Relaxed structures: Pm-3m K3OI(100) on C2/c BiVO4(010)

1 cell of K3OI(100) on 1 of BiVO4(010), with [001] along [001]; the film is strained by −2.7% and −2.8% in the plane and +1.3% along its normal. The learned potential PET-MAD placed the film on the substrate, for up to three pairs of terminations. DFT then relaxed up to 6 Å on each side of the interface, with the rest of the substrate held and the rest of the film rigid, and the same atoms of each slab alone.

The interface (8 Bi, 4 I, 12 K, 36 O and 8 V atoms), relaxed in r2SCAN+rVV10:
68
Lattice="5.1104 0 0 0.0016 5.1177 0 0 0 56" pbc="T T F"
O 2.406 1.825 6.884
O 0.123 3.327 6.913
V 1.275 2.559 7.84
Bi 3.843 5.098 7.871
O 0.452 1.229 8.726
O 2.111 3.873 8.737
O 3.075 1.259 9.682
O 4.592 3.86 9.683
Bi 1.28 0.001 10.586
V 3.83 2.558 10.582
O 5.068 1.871 11.522
O 2.597 3.245 11.527
O 2.556 0.724 12.614
O 0.001 4.394 12.614
V 3.833 0 13.53
Bi 1.278 2.559 13.535
O 4.546 1.271 14.451
O 3.121 3.847 14.451
O 1.991 1.271 15.519
O 0.566 3.847 15.519
V 1.278 0 16.441
Bi 3.834 2.559 16.436
O 0.001 0.724 17.357
O 2.556 4.394 17.357
O 2.555 1.835 18.396
O 0.001 3.282 18.396
Bi 3.833 0 19.317
V 1.278 2.559 19.312
O 0.565 1.288 20.234
O 1.992 3.83 20.234
O 3.12 1.288 21.301
O 4.547 3.829 21.301
Bi 1.278 0 22.218
V 3.834 2.559 22.223
O 0 1.835 23.139
O 2.557 3.282 23.139
O 2.521 0.767 24.141
O 0.09 4.348 24.129
V 3.842 5.092 24.977
Bi 1.313 2.613 25.069
O 4.483 1.163 25.947
O 3.134 3.811 25.862
O 0.622 4.081 27.322
O 1.762 1.669 27.711
Bi 3.949 2.579 28.122
V 1.563 0.021 28.257
O 3.175 4.567 28.438
O 1.006 0.051 29.85
O 3.889 2.469 30.254
K 1.326 2.573 30.52
K 3.752 5.059 30.819
K 3.879 2.456 33.334
I 1.301 5.015 33.452
K 1.316 2.449 35.958
O 3.869 2.455 35.96
K 3.856 5.014 35.96
K 3.868 2.454 38.623
I 1.311 5.011 38.624
K 1.316 2.449 41.286
O 3.869 2.455 41.288
K 3.856 5.014 41.288
K 3.868 2.454 43.951
I 1.311 5.011 43.953
K 1.316 2.447 46.581
O 3.869 2.457 46.629
K 3.869 5.016 46.585
K 3.866 2.454 49.19
I 1.309 5.013 49.159

The strained slab of Pm-3m K3OI(100) alone (4 I, 12 K and 4 O atoms), relaxed in r2SCAN+rVV10:
20
Lattice="5.1104 0 0 0.0016 5.1177 0 0 0 32" pbc="T T F"
K 1.323 2.416 6.686
K 3.868 4.983 6.688
O 3.874 2.421 6.853
K 3.874 2.419 9.447
I 1.316 4.974 9.374
K 1.321 2.412 12.082
O 3.875 2.418 12.084
K 3.862 4.978 12.083
K 3.874 2.418 14.747
I 1.316 4.975 14.748
K 1.321 2.412 17.41
O 3.875 2.418 17.412
K 3.862 4.978 17.412
K 3.874 2.418 20.075
I 1.316 4.975 20.077
K 1.321 2.411 22.705
K 3.875 4.979 22.709
O 3.875 2.421 22.753
K 3.872 2.418 25.314
I 1.314 4.976 25.282

The interface (8 Bi, 4 I, 12 K, 36 O and 8 V atoms), relaxed in r2SCAN+rVV10:
68
Lattice="5.1104 0 0 0.0016 5.1177 0 0 0 56" pbc="T T F"
O 2.017 1.145 6.896
O 0.517 3.979 6.9
V 1.276 0.001 7.838
Bi 3.841 2.563 7.871
O 5.075 0.831 8.743
O 2.606 4.291 8.724
O 2.585 1.801 9.683
O 5.09 3.321 9.676
V 1.279 2.558 10.578
Bi 3.837 5.117 10.581
O 0.594 1.327 11.524
O 1.96 3.794 11.518
O 3.12 1.288 12.626
O 4.547 3.829 12.626
Bi 1.278 0 13.543
V 3.834 2.559 13.548
O 0 1.835 14.464
O 2.557 3.282 14.464
O 2.556 0.724 15.503
O 0.001 4.394 15.503
V 3.833 0 16.419
Bi 1.278 2.559 16.424
O 4.546 1.271 17.341
O 3.121 3.847 17.341
O 1.991 1.271 18.409
O 0.566 3.847 18.409
V 1.278 0 19.33
Bi 3.834 2.559 19.325
O 0.001 0.724 20.246
O 2.556 4.394 20.246
O 2.555 1.835 21.285
O 0.001 3.282 21.285
Bi 3.833 0 22.206
V 1.278 2.559 22.201
O 0.565 1.288 23.123
O 1.992 3.83 23.123
O 3.07 1.19 24.127
O 4.596 3.866 24.143
V 3.808 2.546 24.977
Bi 1.334 5.076 25.067
O 4.999 1.901 25.944
O 2.523 3.256 25.86
O 2.797 0.653 27.307
O 0.394 4.624 27.685
Bi 1.302 2.442 28.111
V 3.86 4.829 28.241
O 3.288 3.22 28.43
O 3.895 0.274 29.83
O 1.197 2.504 30.247
K 1.304 5.071 30.506
K 3.784 2.639 30.809
K 1.196 2.515 33.317
I 3.752 5.093 33.436
O 1.198 2.526 35.945
K 3.754 2.52 35.943
K 1.184 5.085 35.945
K 1.197 2.526 38.608
I 3.749 5.083 38.609
O 1.198 2.526 41.273
K 3.754 2.52 41.272
K 1.184 5.085 41.273
K 1.197 2.526 43.936
I 3.749 5.083 43.938
O 1.197 2.528 46.614
K 3.754 2.519 46.566
K 1.197 5.087 46.57
I 3.748 5.084 49.144
K 1.195 2.526 49.175

The interface (8 Bi, 4 I, 12 K, 36 O and 8 V atoms), relaxed in r2SCAN+rVV10:
68
Lattice="5.1104 0 0 0.0016 5.1177 0 0 0 57.6" pbc="T T F"
O 2.017 1.145 7.199
O 0.517 3.979 7.204
V 1.276 0.001 8.141
Bi 3.841 2.563 8.175
O 5.075 0.831 9.047
O 2.606 4.291 9.027
O 2.585 1.801 9.986
O 5.09 3.321 9.979
V 1.279 2.558 10.882
Bi 3.837 5.117 10.884
O 0.594 1.327 11.828
O 1.96 3.794 11.822
O 3.12 1.288 12.93
O 4.547 3.829 12.93
Bi 1.278 0 13.847
V 3.834 2.559 13.852
O 0 1.835 14.768
O 2.557 3.282 14.768
O 2.556 0.724 15.806
O 0.001 4.394 15.806
V 3.833 0 16.722
Bi 1.278 2.559 16.727
O 4.546 1.271 17.644
O 3.121 3.847 17.644
O 1.991 1.271 18.712
O 0.566 3.847 18.712
V 1.278 0 19.634
Bi 3.834 2.559 19.629
O 0.001 0.724 20.55
O 2.556 4.394 20.55
O 2.555 1.835 21.588
O 0.001 3.282 21.588
Bi 3.833 0 22.509
V 1.278 2.559 22.504
O 0.565 1.288 23.426
O 1.992 3.83 23.426
O 3.144 1.322 24.54
O 4.527 3.796 24.543
Bi 1.281 0.002 25.427
V 3.837 2.558 25.485
O 0.03 1.793 26.385
O 2.539 3.332 26.39
O 2.525 0.835 27.312
O 0.056 4.293 27.327
V 3.837 0.001 28.183
Bi 1.295 2.565 28.172
O 4.557 1.124 29.178
O 3.098 3.987 29.163
K 3.867 5.076 31.606
I 1.313 2.514 31.851
K 3.867 2.516 34.295
K 1.318 5.071 34.298
O 3.874 5.075 34.367
I 1.318 2.516 37.002
K 3.878 5.077 37.001
K 3.864 2.519 39.666
K 1.325 5.071 39.665
O 3.879 5.077 39.666
I 1.318 2.516 42.331
K 3.878 5.077 42.329
K 3.864 2.519 44.995
K 1.325 5.071 44.993
O 3.879 5.077 44.995
K 3.875 5.076 47.631
I 1.32 2.514 47.703
O 3.878 5.079 50.225
K 3.872 2.523 50.39
K 1.329 5.072 50.391

The strained slab of Pm-3m K3OI(100) alone (4 I, 12 K and 4 O atoms), relaxed in r2SCAN+rVV10:
20
Lattice="5.1104 0 0 0.0016 5.1177 0 0 0 32" pbc="T T F"
I 1.327 2.521 6.683
K 3.884 5.08 6.705
K 3.878 2.522 9.282
K 1.329 5.078 9.282
O 3.885 5.081 9.251
I 1.326 2.52 11.926
K 3.886 5.08 11.924
K 3.872 2.522 14.59
K 1.333 5.075 14.588
O 3.887 5.081 14.59
I 1.326 2.52 17.254
K 3.886 5.08 17.253
K 3.872 2.522 19.918
K 1.333 5.075 19.916
O 3.887 5.081 19.918
I 1.327 2.518 22.626
K 3.883 5.079 22.554
O 3.886 5.083 25.149
K 3.88 2.527 25.313
K 1.336 5.075 25.314
